Relaxed structures: P63/mmc Ti2GaC(0001) on P-31m CaSb2O6(10-11)

13 cells of Ti2GaC(0001) on 3 of CaSb2O6(10-11), with [1-100] along [1-210]; the film is strained by +1.7% and −1.0% in the plane and +0.0% along its normal. The learned potential PET-MAD placed the film on the substrate, for up to three pairs of terminations. DFT then relaxed up to 6 Å on each side of the interface, with the rest of the substrate held and the rest of the film rigid, and the same atoms of each slab alone.

The interface (26 C, 18 Ca, 26 Ga, 108 O, 36 Sb and 52 Ti atoms), relaxed in r2SCAN+rVV10:
266
Lattice="5.2529 0 0 -2.6265 20.2558 0 0 0 46.08" pbc="T T F"
O 3.698 1.977 7.017
O 1.072 8.729 7.017
O -1.555 15.481 7.017
O 1.981 5.963 7.156
O -0.645 12.715 7.156
O 1.981 19.467 7.156
Sb -0.069 0.883 7.744
Sb 2.557 7.635 7.744
Sb -0.069 14.387 7.744
O 0.947 2.647 7.773
O 3.573 9.399 7.773
O 0.947 16.151 7.773
Ca 0.154 4.924 8.148
Ca 2.78 11.676 8.148
Ca 0.154 18.428 8.148
O 1.723 0.292 8.383
O -0.904 7.044 8.383
O 1.723 13.796 8.383
Sb 2.632 2.077 8.658
Sb 0.006 8.829 8.658
Sb 2.632 15.581 8.658
O 3.327 3.91 9.084
O 0.701 10.662 9.084
O -1.926 17.414 9.084
O 4.249 1.152 9.448
O 1.623 7.904 9.448
O -1.004 14.656 9.448
O 0.967 5.018 10.331
O 3.593 11.77 10.331
O 0.967 18.522 10.331
O 1.895 2.295 10.514
O -0.731 9.047 10.514
O 1.895 15.799 10.514
Sb 2.631 4.1 10.941
Sb 0.005 10.852 10.941
Sb 2.631 17.604 10.941
O 3.588 5.831 11.229
O 0.962 12.583 11.229
O -1.665 19.335 11.229
Ca 0.007 1.252 11.548
Ca 2.633 8.004 11.548
Ca 0.007 14.756 11.548
O 4.285 3.405 11.809
O 1.659 10.157 11.809
O -0.967 16.909 11.809
Sb 0 5.131 12.075
Sb 2.626 11.883 12.075
Sb 0 18.634 12.075
O 3.32 0.207 12.46
O 0.694 6.959 12.46
O 3.32 13.711 12.46
O 1.66 4.218 12.694
O -0.966 10.97 12.694
O 1.66 17.722 12.694
O 0.966 1.334 13.697
O 3.593 8.086 13.697
O 0.966 14.838 13.697
O 4.559 5.346 13.931
O 1.933 12.098 13.931
O -0.694 18.85 13.931
Sb 2.626 0.422 14.316
Sb 0 7.174 14.316
Sb 2.626 13.926 14.316
O 3.593 2.144 14.585
O 0.966 8.896 14.585
O -1.66 15.648 14.585
Ca 2.626 4.309 14.876
Ca 0 11.061 14.876
Ca 2.626 17.813 14.876
O 1.66 6.474 15.167
O -0.966 13.225 15.167
O 1.66 19.977 15.167
Sb 0 1.444 15.437
Sb 2.626 8.196 15.437
Sb 0 14.947 15.437
O 0.694 3.272 15.822
O 3.32 10.024 15.822
O 0.694 16.776 15.822
O 1.66 0.531 16.056
O 4.287 7.283 16.056
O 1.66 14.035 16.056
O 3.593 4.399 17.059
O 0.966 11.151 17.059
O -1.66 17.903 17.059
O 4.559 1.659 17.292
O 1.932 8.411 17.292
O -0.694 15.163 17.292
Sb 0 3.487 17.678
Sb 2.626 10.239 17.678
Sb 0 16.991 17.678
O 0.966 5.209 17.947
O 3.593 11.961 17.947
O 0.966 18.713 17.947
Ca 2.626 0.622 18.238
Ca 0 7.374 18.238
Ca 2.626 14.126 18.238
O 1.66 2.787 18.529
O -0.966 9.539 18.529
O 1.66 16.29 18.529
Sb 2.627 4.509 18.798
Sb 0 11.261 18.798
Sb 2.626 18.012 18.798
O 3.32 6.337 19.183
O 0.694 13.089 19.183
O -1.933 19.841 19.183
O 4.287 3.596 19.417
O 1.66 10.348 19.417
O -0.966 17.1 19.417
O 3.593 0.712 20.42
O 0.966 7.464 20.42
O -1.66 14.216 20.42
O 1.932 4.724 20.654
O -0.694 11.476 20.654
O 1.933 18.228 20.654
Sb 2.632 6.55 21.028
Sb -0.01 13.317 21.027
Sb 2.622 20.054 21.029
O 0.931 1.533 21.339
O 3.574 8.292 21.345
O 0.944 15.042 21.295
Ca 2.632 10.497 21.639
Ca 0.01 17.193 21.644
Ca 0.004 3.677 21.703
O 1.658 12.613 21.834
O -0.958 19.382 21.862
O 4.256 5.891 22.005
Sb 2.623 0.857 22.147
Sb 0.019 7.637 22.141
Sb 2.606 14.351 22.16
O 0.728 9.428 22.536
O -1.916 16.153 22.506
O 3.288 2.65 22.558
O 1.639 6.624 22.732
O -0.981 13.384 22.767
O 1.636 20.135 22.763
O 1.977 0.969 24.038
O -0.495 7.838 24.045
O 1.911 14.441 23.977
O 0.845 3.613 24.099
O -1.143 10.721 24.287
O 1.296 17.159 24.303
Sb 0.4 9.536 24.546
O 1.341 11.337 24.483
Sb 3.065 16.244 24.545
O -1.36 18.224 24.533
Sb 2.614 2.807 24.573
Ca 2.857 6.86 24.667
Ca 0.059 0.02 24.812
Ca 0.136 13.286 24.811
O 2.176 8.976 24.915
Sb 0.44 5.071 25.631
Sb 0.275 18.275 25.611
Sb 2.819 11.089 25.723
O 3.7 5.018 25.904
O 4.803 1.637 26.624
O 0.054 8.953 26.626
O 2.026 2.288 26.848
O 2.786 7.197 26.898
O 0.192 11.815 26.92
O 0.174 14.735 26.885
O 2.777 16.368 26.945
O -2.341 19.421 26.933
Ti 3.627 5.598 27.842
Ti 1.01 0.82 27.919
Ti 3.676 2.255 27.947
Ti 1.136 7.18 27.933
Ti 3.712 8.575 27.933
Ti 1.095 3.78 27.996
Ti 0.924 10.255 28.023
Ti -1.507 14.957 28.01
Ti 1.093 16.235 27.99
Ti -1.656 17.915 28.017
Ti 1.198 19.485 28.03
Ti -1.497 11.773 28.114
Ti 0.931 13.281 28.053
C 4.551 3.905 29.031
C 1.93 5.495 29.056
C -0.708 7.078 29.098
C 1.912 8.633 29.139
C -0.667 19.491 29.14
C 4.578 0.769 29.217
C -0.722 10.188 29.207
C 1.919 11.734 29.211
C 1.936 14.837 29.215
C -0.694 16.378 29.205
C 1.926 17.935 29.196
C 1.921 2.334 29.344
C -0.704 13.305 29.251
Ti 2.823 3.953 30.243
Ti 0.168 5.493 30.19
Ti 2.801 0.783 30.297
Ti 0.155 2.372 30.312
Ti 2.793 7.032 30.291
Ti 0.164 8.593 30.294
Ti 2.782 10.152 30.306
Ti 2.786 13.294 30.324
Ti 0.176 17.944 30.285
Ti -2.402 19.511 30.349
Ti 0.187 11.726 30.4
Ti 0.176 14.84 30.382
Ti 2.794 16.395 30.371
Ga 1.029 0.812 32.481
Ga 3.656 2.37 32.481
Ga 1.029 3.928 32.481
Ga 3.656 5.486 32.481
Ga 1.029 7.045 32.481
Ga 3.656 8.603 32.481
Ga 1.029 10.161 32.481
Ga 3.656 11.719 32.481
Ga 1.029 13.277 32.481
Ga -1.597 14.835 32.481
Ga 1.029 16.393 32.481
Ga -1.597 17.951 32.481
Ga 1.029 19.51 32.481
Ti 2.794 0.811 34.636
Ti 0.167 2.369 34.636
Ti 2.794 3.927 34.636
Ti 0.167 5.485 34.636
Ti 2.794 7.043 34.636
Ti 0.167 8.602 34.636
Ti 2.794 10.16 34.636
Ti 0.167 11.718 34.636
Ti 2.794 13.276 34.636
Ti 0.167 14.834 34.636
Ti 2.794 16.392 34.636
Ti 0.167 17.95 34.636
Ti -2.459 19.509 34.636
C 4.548 0.81 35.775
C 1.921 2.368 35.775
C 4.548 3.926 35.775
C 1.921 5.484 35.775
C -0.705 7.043 35.775
C 1.921 8.601 35.775
C -0.705 10.159 35.775
C 1.921 11.717 35.775
C -0.705 13.275 35.775
C 1.921 14.833 35.775
C -0.705 16.392 35.775
C 1.921 17.95 35.775
C -0.705 19.508 35.775
Ti 1.048 0.81 36.927
Ti 3.675 2.369 36.927
Ti 1.048 3.927 36.927
Ti 3.675 5.485 36.927
Ti 1.048 7.043 36.927
Ti 3.675 8.601 36.927
Ti 1.048 10.159 36.927
Ti 3.675 11.717 36.927
Ti 1.048 13.276 36.927
Ti -1.578 14.834 36.927
Ti 1.048 16.392 36.927
Ti -1.578 17.95 36.927
Ti 1.048 19.508 36.927
Ga 2.804 0.812 39.05
Ga 0.178 2.37 39.05
Ga 2.804 3.928 39.05
Ga 0.178 5.486 39.05
Ga 2.804 7.044 39.05
Ga 0.178 8.602 39.05
Ga 2.804 10.16 39.05
Ga 0.178 11.719 39.05
Ga 2.804 13.277 39.05
Ga 0.178 14.835 39.05
Ga 2.804 16.393 39.05
Ga 0.178 17.951 39.05
Ga -2.448 19.509 39.05

The strained slab of P63/mmc Ti2GaC(0001) alone (26 C, 26 Ga and 52 Ti atoms), relaxed in r2SCAN+rVV10:
104
Lattice="5.2529 0 0 -2.6265 20.2558 0 0 0 25.6" pbc="T T F"
Ti 0.933 0.919 7.291
Ti 3.559 2.477 7.291
Ti 0.932 4.035 7.291
Ti 3.559 5.594 7.291
Ti 0.932 7.152 7.291
Ti 3.559 8.709 7.291
Ti 0.932 10.268 7.291
Ti 3.559 11.826 7.291
Ti 0.932 13.384 7.291
Ti -1.694 14.942 7.291
Ti 0.932 16.501 7.291
Ti -1.694 18.058 7.291
Ti 0.932 19.617 7.291
C 4.43 0.919 8.399
C 1.804 2.477 8.4
C 4.43 4.035 8.399
C 1.804 5.594 8.399
C -0.823 7.152 8.4
C 1.804 8.71 8.399
C -0.823 10.268 8.4
C 1.804 11.826 8.399
C -0.823 13.384 8.399
C 1.804 14.942 8.399
C -0.823 16.5 8.4
C 1.804 18.059 8.399
C -0.823 19.617 8.399
Ti 2.676 0.919 9.565
Ti 0.049 2.477 9.565
Ti 2.675 4.035 9.565
Ti 0.049 5.594 9.565
Ti 2.675 7.152 9.565
Ti 0.049 8.71 9.565
Ti 2.675 10.268 9.565
Ti 0.049 11.826 9.565
Ti 2.675 13.384 9.565
Ti 0.049 14.942 9.565
Ti 2.675 16.5 9.565
Ti 0.049 18.059 9.565
Ti 2.675 19.617 9.565
Ga 0.91 0.919 11.736
Ga 3.536 2.477 11.736
Ga 0.91 4.035 11.736
Ga 3.536 5.593 11.736
Ga 0.91 7.152 11.736
Ga 3.536 8.71 11.736
Ga 0.91 10.268 11.736
Ga 3.536 11.826 11.736
Ga 0.91 13.384 11.736
Ga -1.717 14.942 11.736
Ga 0.91 16.5 11.736
Ga -1.717 18.059 11.736
Ga 0.91 19.617 11.736
Ti 2.674 0.918 13.891
Ti 0.048 2.476 13.891
Ti 2.674 4.034 13.891
Ti 0.048 5.592 13.891
Ti 2.674 7.15 13.891
Ti 0.048 8.709 13.891
Ti 2.674 10.267 13.891
Ti 0.048 11.825 13.891
Ti 2.674 13.383 13.891
Ti 0.048 14.941 13.891
Ti 2.674 16.499 13.891
Ti 0.048 18.057 13.891
Ti 2.674 19.616 13.891
C 4.428 0.917 15.029
C 1.802 2.475 15.029
C 4.428 4.033 15.029
C 1.801 5.592 15.029
C -0.825 7.15 15.029
C 1.802 8.708 15.029
C -0.825 10.266 15.029
C 1.802 11.824 15.029
C -0.825 13.382 15.029
C 1.801 14.94 15.029
C -0.825 16.498 15.029
C 1.802 18.057 15.029
C -0.825 19.615 15.029
Ti 0.929 0.917 16.181
Ti 3.555 2.476 16.181
Ti 0.929 4.034 16.181
Ti 3.555 5.592 16.181
Ti 0.929 7.15 16.181
Ti 3.555 8.708 16.181
Ti 0.929 10.266 16.181
Ti 3.555 11.824 16.181
Ti 0.929 13.383 16.181
Ti -1.698 14.941 16.181
Ti 0.929 16.499 16.181
Ti -1.698 18.057 16.181
Ti 0.929 19.615 16.181
Ga 2.685 0.919 18.305
Ga 0.059 2.477 18.305
Ga 2.685 4.035 18.305
Ga 0.059 5.593 18.305
Ga 2.685 7.151 18.305
Ga 0.058 8.709 18.305
Ga 2.685 10.267 18.305
Ga 0.059 11.825 18.305
Ga 2.685 13.384 18.305
Ga 0.059 14.942 18.305
Ga 2.685 16.5 18.305
Ga 0.059 18.058 18.305
Ga 2.685 19.616 18.305
